Computed properties of BaRaCaWO6 (F-43m)

BaRaCaWO6 was built from Ra2CaTeO6 (Fm-3m; itself a constructed crystal) by replacing 50% of the Ra by Ba in an ordered pattern, then replacing Te by W.

How was it computed?
r2SCAN: meta-GGA DFT (our DFT code), gave the structure
HSE06: hybrid DFT (VASP), at the r2SCAN geometry
PBEsol: plane-wave DFT (VASP), relaxed for itself

Computing times, on virtual CPUs of a shared AMD EPYC server
Method | k-points | One run
r2SCAN (our DFT code) | 5×5×5 | 39 s on 1 CPU
PBEsol (VASP) | 5×5×5 | not given
r2SCAN+D3(BJ) (our DFT code) | 5×5×5 | 14 s on 1 CPU
DD-RSH-CAM (VASP) | 3×3×3 | not given
HSE06 (VASP) | 3×3×3 | not given
One run is the wall time to compute the 10-atom cell from scratch, at fixed geometry with those k-points, plus any analysis of its bands, orbitals and charges, which differs between methods. One run of DD-RSH-CAM (VASP) leaves out the run for its permittivity.

Spin-orbit coupling is left out of the properties listed below, though the crystal holds Ra and W. A static permittivity above about 25 can be sensitive to the pseudopotential for Ba. Programs then differ by 10 to 40%, and two that agree can share an error.

Where are the atoms?
The crystal is cubic (F-43m). Its primitive cell in POSCAR format:
BaRaCaWO6
1.0
0 4.2273 4.2273
4.2273 0 4.2273
4.2273 4.2273 0
O Ca W Ba Ra
6 1 1 1 1
Direct
0.728 0.272 0.272
0.272 0.728 0.728
0.272 0.728 0.272
0.728 0.272 0.728
0.272 0.272 0.728
0.728 0.728 0.272
0 0 0
0.5 0.5 0.5
0.25 0.25 0.25
0.75 0.75 0.75

What does the calculation predict?
Property | Method and value
Band gap (eV) | r2SCAN gives 3.27, HSE06 gives 4.27, PBEsol gives 2.80
Formation energy (eV/atom) | r2SCAN gives −3.042, PBEsol gives −2.892
Volume per atom (Å³) | r2SCAN gives 15.11, PBEsol gives 14.89
Mean static permittivity | r2SCAN gives 28.2, PBEsol gives 34.9

In r2SCAN the gap is nearly direct; the valence edge is mainly O p. The hybrid DD-RSH-CAM in the program VASP disagrees on the band gap, giving 5.48 eV. VdW-DF2 in the program VASP disagrees on the volume per atom, giving 16.18 Å³.

What is known of its stability?
At 0 K, r2SCAN finds no imaginary vibration at the zone centre, though PBEsol finds it unstable, with imaginary vibration at the zone centre (down to 65i cm⁻¹).